Relaxed structures: Im-3m Cr(111) on Cmc21 ZrGeTe4(010)

6 cells of Cr(111) on 2 of ZrGeTe4(010), with [10-1] along [100]; the film is strained by +2.3% and −4.3% in the plane and +1.1% along its normal. The learned potential PET-MAD placed the film on the substrate, for up to three pairs of terminations. DFT then relaxed up to 6 Å on each side of the interface, with the rest of the substrate held and the rest of the film rigid, and the same atoms of each slab alone.

The interface (Cr84Ge12Te48Zr12), relaxed in r2SCAN+rVV10:
156
Lattice="3.9951 0 0 0 22.1823 0 0 0 50.4" pbc="T T F"
Te 0.006 10.726 7.388
Te 0.006 21.817 7.388
Te 0.002 2.08 8.626
Te 0.002 13.171 8.626
Te 1.993 8.044 8.982
Te 1.993 19.135 8.982
Zr 1.999 0.023 9.508
Zr 1.999 11.114 9.508
Te 1.996 4.697 10.628
Te 1.996 15.788 10.628
Ge 3.994 7.691 10.744
Ge 3.994 18.782 10.744
Ge 1.997 2.131 11.427
Ge 1.997 13.222 11.427
Te 0.003 10.258 11.546
Te 0.003 21.349 11.546
Zr 0 5.552 12.653
Zr 0 16.643 12.653
Te 0 2.52 13.171
Te 0 13.611 13.171
Te 1.998 7.613 13.504
Te 1.998 18.704 13.504
Te 1.998 5.219 14.837
Te 1.998 16.31 14.837
Te 1.998 10.764 15.43
Te 1.998 21.855 15.43
Te 1.998 2.068 16.763
Te 1.998 13.159 16.763
Te 0 8.065 17.095
Te 0 19.157 17.095
Zr 0 0.006 17.614
Zr 0 11.097 17.614
Te 0 4.695 18.747
Te 0 15.787 18.747
Ge 1.998 7.665 18.846
Ge 1.998 18.756 18.846
Ge 0 2.119 19.548
Ge 0 13.21 19.548
Te 1.998 10.241 19.647
Te 1.998 21.332 19.647
Zr 1.998 5.552 20.781
Zr 1.998 16.643 20.781
Te 1.998 2.52 21.299
Te 1.998 13.611 21.299
Te 0 7.613 21.631
Te 0 18.704 21.631
Te 0 5.219 22.965
Te 0 16.31 22.965
Te 0 10.764 23.557
Te 0 21.855 23.557
Te 0 2.068 24.891
Te 0 13.159 24.891
Te 1.998 8.065 25.223
Te 1.998 19.157 25.223
Zr 2.009 22.164 25.677
Zr 2.002 11.125 25.751
Te 2.051 15.857 26.498
Ge 3.994 7.793 27.044
Ge 0.009 18.695 27.036
Ge 1.445 1.919 27.532
Te 2.145 4.526 27.562
Te 3.954 21.374 27.677
Te 0.014 10.437 27.791
Ge 2.06 13.478 27.791
Zr 0.06 15.395 28.537
Zr 0.113 3.376 29.422
Te 2.077 16.723 30.458
Te 2.124 1.729 30.67
Te 0.08 5.827 30.743
Te 0.09 13.158 30.654
Te 2.084 9.445 30.767
Te 0.107 20.322 30.901
Cr 2.084 4.228 31.925
Cr 0.088 15.515 31.911
Cr 0.126 0.593 31.991
Cr 0.093 8.043 32.03
Cr 2.09 11.775 31.964
Cr 2.103 18.906 32.048
Cr 2.089 14.152 32.742
Cr 0.094 2.977 32.795
Cr 2.091 6.659 32.787
Cr 0.092 10.422 32.752
Cr 2.107 21.428 32.783
Cr 0.1 17.797 32.92
Cr 0.092 12.9 33.647
Cr 2.098 1.76 33.656
Cr 0.091 5.444 33.653
Cr 2.091 9.184 33.675
Cr 2.093 16.565 33.661
Cr 0.104 20.235 33.728
Cr 0.102 0.52 34.504
Cr 2.09 4.215 34.484
Cr 0.094 7.93 34.495
Cr 2.091 11.643 34.481
Cr 0.095 15.332 34.489
Cr 2.098 19.028 34.549
Cr 2.091 6.693 35.343
Cr 0.094 10.412 35.34
Cr 2.092 14.105 35.338
Cr 0.096 2.996 35.352
Cr 0.098 17.789 35.389
Cr 2.098 21.488 35.363
Cr 2.095 1.771 36.204
Cr 0.094 5.468 36.2
Cr 2.093 9.173 36.202
Cr 0.095 12.874 36.194
Cr 2.094 16.559 36.209
Cr 0.099 20.264 36.236
Cr 0.097 0.547 37.069
Cr 2.093 4.242 37.06
Cr 0.095 7.94 37.059
Cr 2.093 11.642 37.059
Cr 0.096 15.334 37.062
Cr 2.095 19.033 37.081
Cr 0.096 3.018 37.914
Cr 2.094 6.715 37.914
Cr 0.096 10.412 37.914
Cr 2.094 14.109 37.914
Cr 0.096 17.806 37.914
Cr 2.094 21.503 37.914
Cr 2.094 1.785 38.775
Cr 0.096 5.482 38.775
Cr 2.094 9.179 38.775
Cr 0.096 12.877 38.775
Cr 2.094 16.574 38.775
Cr 0.096 20.271 38.775
Cr 0.096 0.553 39.636
Cr 2.094 4.25 39.636
Cr 0.096 7.947 39.636
Cr 2.094 11.644 39.636
Cr 0.096 15.341 39.636
Cr 2.094 19.038 39.636
Cr 0.096 3.018 40.497
Cr 2.094 6.715 40.497
Cr 0.096 10.412 40.497
Cr 2.094 14.109 40.497
Cr 0.096 17.806 40.497
Cr 2.094 21.503 40.497
Cr 2.094 1.785 41.358
Cr 0.096 5.482 41.358
Cr 2.094 9.179 41.358
Cr 0.096 12.877 41.358
Cr 2.094 16.574 41.358
Cr 0.096 20.271 41.358
Cr 0.096 0.553 42.219
Cr 2.094 4.25 42.219
Cr 0.096 7.947 42.219
Cr 2.094 11.644 42.219
Cr 0.096 15.341 42.219
Cr 2.094 19.038 42.219
Cr 0.096 3.018 43.08
Cr 2.094 6.715 43.08
Cr 0.096 10.412 43.08
Cr 2.094 14.109 43.08
Cr 0.096 17.806 43.08
Cr 2.094 21.503 43.08

The strained slab of Im-3m Cr(111) alone (Cr84), relaxed in r2SCAN+rVV10:
84
Lattice="3.9951 0 0 0 22.1823 0 0 0 25.6" pbc="T T F"
Cr 0.093 0.522 7.222
Cr 2.091 4.22 7.222
Cr 0.093 7.917 7.222
Cr 2.091 11.614 7.222
Cr 0.093 15.311 7.222
Cr 2.091 19.008 7.222
Cr 0.093 2.975 8.159
Cr 2.091 6.672 8.159
Cr 0.093 10.369 8.159
Cr 2.091 14.066 8.159
Cr 0.093 17.763 8.159
Cr 2.091 21.46 8.159
Cr 2.091 1.743 8.878
Cr 0.093 5.441 8.878
Cr 2.091 9.137 8.878
Cr 0.093 12.835 8.878
Cr 2.091 16.532 8.878
Cr 0.093 20.229 8.878
Cr 0.093 0.524 9.817
Cr 2.091 4.221 9.817
Cr 0.093 7.918 9.817
Cr 2.091 11.615 9.817
Cr 0.093 15.312 9.817
Cr 2.091 19.009 9.817
Cr 0.093 2.983 10.664
Cr 2.091 6.68 10.664
Cr 0.093 10.377 10.664
Cr 2.091 14.074 10.664
Cr 0.093 17.771 10.664
Cr 2.091 21.468 10.664
Cr 2.091 1.759 11.511
Cr 0.093 5.456 11.511
Cr 2.091 9.153 11.511
Cr 0.093 12.85 11.511
Cr 2.091 16.547 11.511
Cr 0.093 20.244 11.511
Cr 0.093 0.527 12.381
Cr 2.091 4.224 12.381
Cr 0.093 7.921 12.381
Cr 2.091 11.618 12.381
Cr 0.093 15.315 12.381
Cr 2.091 19.012 12.381
Cr 0.093 2.994 13.231
Cr 2.091 6.691 13.231
Cr 0.093 10.388 13.231
Cr 2.091 14.085 13.231
Cr 0.093 17.782 13.231
Cr 2.091 21.479 13.231
Cr 2.091 1.761 14.091
Cr 0.093 5.458 14.091
Cr 2.091 9.155 14.091
Cr 0.093 12.853 14.091
Cr 2.091 16.55 14.091
Cr 0.093 20.247 14.091
Cr 0.093 0.529 14.953
Cr 2.091 4.226 14.953
Cr 0.093 7.923 14.953
Cr 2.091 11.62 14.953
Cr 0.093 15.317 14.953
Cr 2.091 19.014 14.953
Cr 0.093 2.994 15.813
Cr 2.091 6.691 15.813
Cr 0.093 10.388 15.813
Cr 2.091 14.085 15.813
Cr 0.093 17.782 15.813
Cr 2.091 21.479 15.813
Cr 2.091 1.761 16.675
Cr 0.093 5.458 16.675
Cr 2.091 9.155 16.675
Cr 0.093 12.853 16.675
Cr 2.091 16.55 16.675
Cr 0.093 20.247 16.675
Cr 0.093 0.529 17.536
Cr 2.091 4.226 17.536
Cr 0.093 7.923 17.536
Cr 2.091 11.62 17.536
Cr 0.093 15.317 17.536
Cr 2.091 19.014 17.536
Cr 0.093 2.994 18.397
Cr 2.091 6.691 18.397
Cr 0.093 10.388 18.397
Cr 2.091 14.085 18.397
Cr 0.093 17.782 18.397
Cr 2.091 21.479 18.397
